Relaxed point defects in Ti7Sn3O20 (Cmmm)

Each is one defect in a periodic cell, named by the atoms that it adds and removes. Nearby atoms may have rearranged, and its site needn't be the most stable one. Unless it was free, the lattice is the bulk crystal's, which may come from another functional.

Co in place of one Sn atom (CoO80Sn11Ti28, charge -3), loosely relaxed in r2SCAN:
120
Lattice="6.5727 -6.5723 0 -6.5727 -6.5723 0 0 0 -15.1533" pbc="T T T"
O -1.287 -9.876 -15.145
O 1.278 -9.877 -15.146
O -1.287 -3.268 -15.145
O 1.278 -3.267 -15.146
Ti 6.566 -6.572 -14.989
Ti -0.004 -9.872 -13.674
O -3.303 -8.545 -13.715
O 3.294 -8.546 -13.715
O -0.004 -7.893 -13.717
O -0.004 -5.251 -13.717
O -3.303 -4.599 -13.715
O 3.294 -4.599 -13.714
Ti -0.004 -3.272 -13.675
O -0.005 -11.86 -13.62
Ti -3.381 -6.572 -13.602
Ti 3.37 -6.572 -13.595
O -0.006 -1.284 -13.619
O -1.249 -9.834 -12.156
O 1.243 -9.836 -12.155
O -4.599 -6.572 -12.15
O -2.057 -6.572 -12.162
O 2.047 -6.572 -12.161
O 4.586 -6.572 -12.15
O -1.249 -3.311 -12.155
O 1.243 -3.307 -12.155
Sn -0.004 -6.572 -12.136
Co 6.568 -6.572 -12.144
Sn -3.289 -3.287 -12.129
Sn 3.284 -3.285 -12.129
O -0.004 -11.857 -10.668
Ti 0 -9.875 -10.66
Ti -3.353 -6.572 -10.678
Ti 3.342 -6.572 -10.667
Ti 0 -3.269 -10.66
O -0.004 -1.287 -10.668
O -3.295 -8.541 -10.563
O 3.292 -8.543 -10.564
O -0.003 -7.899 -10.57
O -0.003 -5.245 -10.57
O -3.295 -4.603 -10.563
O 3.292 -4.602 -10.563
Ti 6.57 -6.572 -9.297
O -1.315 -9.882 -9.176
O 1.308 -9.881 -9.178
O -4.615 -6.572 -9.168
O -1.97 -6.572 -9.167
O 1.966 -6.573 -9.17
O 4.605 -6.572 -9.167
O -1.316 -3.262 -9.176
O 1.308 -3.263 -9.178
Ti -0.01 -6.572 -9.096
Ti -3.287 -3.287 -9.096
Ti 3.286 -3.285 -9.096
O -0.004 -11.907 -7.6
Sn -0.002 -9.87 -7.587
O -3.285 -8.617 -7.588
O 3.276 -8.618 -7.588
O -0.002 -7.821 -7.585
Sn -3.282 -6.572 -7.59
Sn 3.27 -6.572 -7.587
O -0.002 -5.324 -7.585
O -3.285 -4.527 -7.588
O 3.276 -4.526 -7.588
Sn -0.002 -3.274 -7.587
O -0.004 -1.237 -7.6
Ti 6.567 -6.572 -6.155
Ti 3.282 -9.858 -6.079
Ti -0.006 -6.572 -6.064
Ti 3.282 -3.286 -6.079
O -1.322 -9.862 -6.005
O 1.315 -9.863 -6.003
O -4.605 -6.572 -6.001
O -1.973 -6.572 -5.997
O 1.964 -6.572 -5.993
O 4.596 -6.572 -6.001
O -1.322 -3.282 -6.005
O 1.315 -3.282 -6.003
O -0.005 -11.822 -4.599
O -3.289 -8.541 -4.605
O 3.28 -8.542 -4.605
O -0.006 -7.896 -4.604
O -0.006 -5.249 -4.604
O -3.289 -4.603 -4.605
O 3.28 -4.603 -4.605
O -0.005 -1.323 -4.599
Ti -0.007 -9.888 -4.518
Ti -3.313 -6.572 -4.502
Ti 3.303 -6.572 -4.503
Ti -0.007 -3.257 -4.518
O -1.246 -9.863 -3.01
O 1.239 -9.863 -3.01
Sn 3.283 -9.859 -3.037
O -4.533 -6.572 -3.016
O -2.052 -6.572 -3.005
Sn -0.005 -6.572 -3.033
O 2.042 -6.572 -3.004
O 4.523 -6.572 -3.012
Sn 6.567 -6.572 -3.014
O -1.246 -3.282 -3.01
O 1.239 -3.282 -3.009
Sn 3.283 -3.286 -3.037
Ti -0.001 -9.914 -1.476
Ti -0.001 -3.231 -1.476
O -0.006 -11.823 -1.437
O -3.289 -8.552 -1.447
O 3.281 -8.552 -1.446
O -0.005 -7.891 -1.443
Ti -3.261 -6.572 -1.418
Ti 3.251 -6.572 -1.421
O -0.005 -5.253 -1.443
O -3.289 -4.593 -1.447
O 3.281 -4.592 -1.446
O -0.006 -1.322 -1.437
Ti 3.285 -9.858 -0.001
O -4.595 -6.572 -0.013
O -2.005 -6.572 -0.018
Ti -0.004 -6.572 -0.022
O 2 -6.572 -0.018
O 4.582 -6.572 -0.006
Ti 3.286 -3.287 -0.001

Co in place of one Sn atom (CoO80Sn11Ti28, charge -2, atomic moments summing to 3 μB), loosely relaxed in r2SCAN:
120
Lattice="6.5727 -6.5723 0 -6.5727 -6.5723 0 0 0 -15.1533" pbc="T T T"
O 4.573 -6.572 -15.151
Ti 6.57 -6.571 -15.013
O 0.002 -11.805 -13.726
Ti -0.004 -9.879 -13.678
O -3.298 -8.548 -13.712
O 3.298 -8.548 -13.712
O 0 -7.888 -13.715
O 0 -5.257 -13.715
O -3.299 -4.599 -13.711
O 3.299 -4.599 -13.711
Ti -0.004 -3.26 -13.681
O -0.001 -1.34 -13.726
Ti -3.351 -6.582 -13.623
Ti 3.355 -6.582 -13.622
O -2.052 -6.574 -12.15
O -1.24 -9.841 -12.148
O 1.241 -9.84 -12.149
O -4.539 -6.574 -12.148
Sn 0 -6.573 -12.131
O 2.052 -6.574 -12.15
O 4.539 -6.574 -12.148
Sn -3.286 -3.287 -12.125
O -1.24 -3.305 -12.15
O 1.241 -3.305 -12.15
Sn 3.287 -3.286 -12.125
Co -0.001 -0.001 -12.133
Ti -3.335 -6.571 -10.661
Ti 3.329 -6.571 -10.659
Ti 0.005 -9.889 -10.646
O -3.301 -8.541 -10.558
O 3.301 -8.541 -10.558
O 0 -7.896 -10.56
O 0 -5.253 -10.559
O -3.3 -4.604 -10.559
O 3.3 -4.604 -10.559
Ti 0.004 -3.251 -10.648
O 0.001 -11.804 -10.548
O -0.001 -1.342 -10.546
Ti -0.002 -13.139 -9.249
O -1.323 -9.847 -9.158
O 1.324 -9.847 -9.158
O -4.599 -6.573 -9.161
O -1.971 -6.573 -9.164
O 1.972 -6.573 -9.165
O 4.599 -6.573 -9.161
O -1.323 -3.299 -9.158
O 1.323 -3.299 -9.159
Ti -3.284 -9.857 -9.091
Ti -0.003 -6.569 -9.108
Ti -3.283 -3.285 -9.091
O 0 -11.902 -7.577
Sn 0 -9.862 -7.581
O -3.29 -8.626 -7.578
O 3.291 -8.626 -7.578
O 0 -7.811 -7.581
Sn -3.274 -6.573 -7.585
Sn 3.275 -6.573 -7.585
O 0 -5.337 -7.581
O -3.29 -4.521 -7.578
O 3.29 -4.521 -7.578
Sn 0 -3.287 -7.58
O 0 -1.246 -7.577
Ti 0.005 -0.006 -6.15
Ti 0.005 -6.581 -6.057
Ti -3.286 -3.289 -6.069
Ti 3.287 -3.289 -6.069
O -1.319 -9.858 -5.997
O 1.32 -9.858 -5.997
O -4.598 -6.573 -6.001
O -1.973 -6.573 -5.995
O 1.972 -6.573 -5.996
O 4.597 -6.573 -6
O -1.319 -3.29 -5.996
O 1.32 -3.29 -5.996
O 0 -11.823 -4.595
O -3.288 -8.541 -4.604
O 3.288 -8.541 -4.604
O 0 -7.893 -4.606
O 0.001 -5.254 -4.607
O -3.288 -4.605 -4.604
O 3.288 -4.605 -4.604
O 0 -1.325 -4.597
Ti 0 -9.895 -4.516
Ti -3.302 -6.574 -4.501
Ti 3.316 -6.573 -4.501
Ti 0.001 -3.261 -4.515
O -1.242 -9.855 -3.014
O 1.242 -9.855 -3.014
O -4.52 -6.574 -3.013
O -2.05 -6.574 -3.006
Sn 0.001 -6.573 -3.034
O 2.052 -6.574 -3.004
O 4.522 -6.574 -3.014
Sn -3.286 -3.287 -3.033
O -1.242 -3.291 -3.014
O 1.242 -3.291 -3.013
Sn 3.286 -3.287 -3.033
Sn 0.002 -0.002 -3.018
Ti -0.001 -9.906 -1.473
Ti -0.001 -3.237 -1.473
O 0 -1.325 -1.451
O 0 -11.823 -1.45
O -3.291 -8.55 -1.445
O 3.293 -8.55 -1.445
O 0 -7.885 -1.443
Ti -3.261 -6.582 -1.431
Ti 3.252 -6.582 -1.431
O 0 -5.262 -1.443
O -3.292 -4.596 -1.446
O 3.293 -4.596 -1.446
O -1.287 -9.852 -0.007
O 1.288 -9.851 -0.008
O -4.572 -6.572 0
O -2.011 -6.573 -0.008
Ti -0.004 -6.569 -0.01
O 2.01 -6.573 -0.009
Ti -3.291 -3.301 -0.003
O -1.287 -3.297 -0.008
O 1.288 -3.297 -0.008
Ti 3.282 -3.302 -0.002

Co in place of one Sn atom (CoO80Sn11Ti28, atomic moments summing to 1 μB), loosely relaxed in r2SCAN:
120
Lattice="6.5727 -6.5723 0 -6.5727 -6.5723 0 0 0 -15.1533" pbc="T T T"
O -1.277 -9.884 -15.127
O 1.277 -9.884 -15.127
O -2.025 -6.573 -15.138
O 2.026 -6.573 -15.139
Ti -3.29 -3.302 -15.147
O -1.277 -3.265 -15.127
O 1.278 -3.265 -15.127
Ti 3.283 -3.303 -15.147
Ti 6.571 -6.569 -15.013
Ti -0.003 -9.841 -13.669
O -3.302 -8.543 -13.707
O 3.302 -8.543 -13.707
O 0 -7.888 -13.698
Ti -3.349 -6.582 -13.667
Ti 3.355 -6.583 -13.665
O 0 -5.258 -13.699
O -3.301 -4.603 -13.706
O 3.302 -4.603 -13.706
Ti -0.003 -3.299 -13.671
O 0 -11.894 -13.586
O 0 -1.254 -13.588
O -1.243 -9.84 -12.147
O 1.245 -9.84 -12.147
O -4.66 -6.574 -12.146
O -2.103 -6.573 -12.147
Sn -0.001 -6.572 -12.127
O 2.103 -6.573 -12.147
O 4.661 -6.574 -12.147
Sn -3.285 -3.287 -12.122
O -1.243 -3.306 -12.147
O 1.245 -3.306 -12.147
Sn 3.287 -3.286 -12.122
Co -0.002 -0.002 -12.127
O 0 -11.895 -10.691
Ti 0.005 -9.845 -10.665
Ti 0.005 -3.292 -10.665
O 0 -1.25 -10.692
O -3.296 -8.535 -10.557
O 3.297 -8.536 -10.558
O 0.001 -7.896 -10.572
Ti -3.338 -6.571 -10.649
Ti 3.323 -6.571 -10.644
O 0.001 -5.25 -10.57
O -3.297 -4.61 -10.558
O 3.297 -4.609 -10.558
Ti -0.003 -13.137 -9.235
O -1.308 -9.892 -9.186
O 1.309 -9.892 -9.187
O -4.616 -6.573 -9.16
O -1.978 -6.573 -9.18
O 1.98 -6.573 -9.182
O 4.616 -6.573 -9.159
O -1.308 -3.254 -9.187
O 1.309 -3.254 -9.187
Ti -3.282 -9.857 -9.095
Ti -0.007 -6.568 -9.071
Ti -3.282 -3.285 -9.095
O 0 -11.913 -7.601
Sn 0.001 -9.87 -7.591
O -3.273 -8.626 -7.589
O 3.274 -8.626 -7.589
O 0.001 -7.814 -7.594
Sn -3.28 -6.573 -7.587
Sn 3.28 -6.573 -7.586
O 0.001 -5.333 -7.595
O -3.273 -4.52 -7.589
O 3.274 -4.52 -7.589
Sn 0.001 -3.278 -7.591
O 0 -1.236 -7.6
Ti -3.286 -3.289 -6.067
Ti 3.287 -3.289 -6.067
Ti 0.006 -0.009 -6.142
O -1.316 -9.865 -6.003
O 1.317 -9.865 -6.003
O -4.6 -6.573 -6.004
O -1.97 -6.573 -6
Ti 0.005 -6.581 -6.038
O 1.969 -6.573 -6.001
O 4.6 -6.573 -6.002
O -1.316 -3.283 -6.003
O 1.317 -3.283 -6.003
O 0 -11.827 -4.595
O -3.286 -8.541 -4.604
O 3.286 -8.541 -4.603
O 0 -7.894 -4.605
O 0 -5.254 -4.604
O -3.286 -4.605 -4.603
O 3.286 -4.605 -4.603
O 0 -1.321 -4.598
Ti 0 -9.902 -4.524
Ti -3.301 -6.574 -4.518
Ti 3.316 -6.574 -4.519
Ti 0 -3.257 -4.524
O -1.236 -9.864 -3.001
O 1.237 -9.864 -3.001
O -4.52 -6.574 -3.008
O -2.048 -6.574 -3.003
Sn 0.001 -6.575 -3.027
O 2.049 -6.574 -3
O 4.522 -6.574 -3.009
Sn -3.286 -3.286 -3.028
O -1.236 -3.283 -3.001
O 1.237 -3.283 -3.001
Sn 3.286 -3.286 -3.029
Sn 0.001 -0.003 -3.014
Ti -0.001 -9.92 -1.476
Ti -3.266 -6.583 -1.465
Ti 3.256 -6.583 -1.465
Ti -0.001 -3.223 -1.476
O 0 -11.833 -1.425
O -3.279 -8.549 -1.435
O 3.28 -8.549 -1.435
O 0 -7.888 -1.424
O 0 -5.259 -1.425
O -3.279 -4.597 -1.435
O 3.28 -4.597 -1.435
O 0 -1.316 -1.424
O -4.588 -6.573 -0.002
Ti -0.002 -6.569 -0.032
O 4.59 -6.572 0
